Relaxed surfaces of ZrCoGe (Pnma)

Miller indices refer to the conventional cell with roughly a = 6.5 Å, b = 3.9 Å, c = 7.3 Å. A slab's termination, or an adsorbate's site, needn't be the most stable one. Unless it was free, the lattice is the bulk crystal's, which may come from another functional.

A (112) slab (20 Co, 20 Ge and 20 Zr atoms, net moment 2 μB), relaxed in r2SCAN:
60
Lattice="7.6843 0 0 -3.4573 9.8772 0 0 0 26.2126" pbc="T T F"
Ge 4.589 7.609 7.506
Ge 5.119 0.36 7.659
Co 6.593 2.201 7.759
Zr -0.883 9.172 7.922
Zr 0.841 4.366 7.956
Co 3.907 5.456 8.182
Co -0.99 6.526 8.283
Ge 1.12 1.639 8.494
Zr 3.691 2.631 8.623
Zr 1.968 7.554 8.578
Ge 5.926 4.319 8.728
Co 3.825 9.615 8.706
Ge 2.447 5.217 10.028
Co 1.114 9.814 10.007
Zr 6.484 1.954 10.244
Zr 4.756 6.867 10.277
Ge -0.328 7.936 10.264
Co 1.795 2.978 10.546
Co 4.547 4.152 10.73
Zr 1.556 0.297 10.989
Zr -0.166 5.181 10.997
Ge 3.195 9.12 11.031
Ge 3.87 1.931 11.318
Co 1.757 7.219 11.29
Ge 0.353 2.832 12.458
Co -0.99 7.42 12.481
Zr 2.651 4.476 12.743
Ge 5.245 5.535 12.677
Zr 0.895 9.429 12.708
Co 7.384 0.59 13.01
Co 2.414 1.794 13.202
Zr 5.445 2.832 13.504
Ge 1.096 6.727 13.536
Zr 3.69 7.785 13.47
Co -0.354 4.841 13.732
Ge -1.697 9.429 13.755
Ge 5.928 0.453 14.894
Co 4.583 5.042 14.923
Zr 0.557 2.087 15.223
Ge 3.146 3.141 15.182
Zr -1.178 7.081 15.216
Co 1.794 8.109 15.483
Co -3.139 9.283 15.666
Ge -1.016 4.325 15.949
Zr 1.584 5.394 15.936
Zr 3.313 0.43 15.969
Co 5.227 2.447 16.206
Ge 3.894 7.045 16.184
Co 2.515 2.646 17.507
Ge 0.414 7.942 17.484
Zr 4.373 4.707 17.635
Zr 2.65 9.63 17.59
Ge 0.994 0.745 17.719
Co -0.354 5.735 17.93
Co 2.434 6.805 18.03
Zr -0.461 3.09 18.291
Zr -2.185 7.896 18.256
Co 3.204 0.183 18.454
Ge 4.678 2.024 18.553
Ge 1.751 4.652 18.707
